Relaxed crystal structures

Zr6RhSn2 (P-62m), relaxed in r2SCAN:
{"group": "P-62m", "cell": {"a": 8.041, "c": 3.523}, "sites": [["Zr", "3g", 0.2502, 0, 0.5], ["Zr", "3f", 0.5993, 0, 0], ["Rh", "1a", 0, 0, 0], ["Sn", "2d", "1/3", "2/3", 0.5]]}

Zr5NbSn2 (P-4m2), relaxed in r2SCAN:
{"group": "P-4m2", "cell": {"a": 5.585, "c": 5.575}, "sites": [["Nb", "1a", 0, 0, 0], ["Zr", "1d", 0, 0, 0.5], ["Zr", "4k", 0.2481, 0.5, 0.2441], ["Sn", "2g", 0, 0.5, 0.7518]]}

Zr5RuSn2 (I4/mcm), relaxed in r2SCAN:
{"group": "I4/mcm", "cell": {"a": 11.197, "c": 5.599}, "sites": [["Zr", "4b", 0, 0.5, 0.25], ["Zr", "16k", 0.0727, 0.2037, 0], ["Ru", "4a", 0, 0, 0.25], ["Sn", "8h", 0.1635, 0.6635, 0]]}

Zr6TcSn2 (P-62m), relaxed in r2SCAN:
{"group": "P-62m", "cell": {"a": 8.043, "c": 3.522}, "sites": [["Zr", "3g", 0.2497, 0, 0.5], ["Zr", "3f", 0.604, 0, 0], ["Tc", "1a", 0, 0, 0], ["Sn", "2d", "1/3", "2/3", 0.5]]}

Zr6RuSn2 (P-3m1), relaxed in r2SCAN:
{"group": "P-3m1", "cell": {"a": 5.005, "c": 9.093}, "sites": [["Ru", "1a", 0, 0, 0], ["Zr", "2d", "1/3", "2/3", 0.0904], ["Sn", "2d", "1/3", "2/3", 0.7443], ["Zr", "2c", 0, 0, 0.2729], ["Zr", "2d", "1/3", "2/3", 0.4191]]}

Zr6RuSn2 (P-6), relaxed in r2SCAN:
{"group": "P-6", "cell": {"a": 7.664, "c": 7.806}, "sites": [["Zr", "3j", 0.3095, 0.0604, 0], ["Zr", "3k", 0.3431, 0.0725, 0.5], ["Zr", "6l", 0.0704, 0.6997, 0.2489], ["Ru", "2g", 0, 0, 0.3228], ["Sn", "1c", "1/3", "2/3", 0], ["Sn", "1d", "1/3", "2/3", 0.5], ["Sn", "2i", "2/3", "1/3", 0.2353]]}
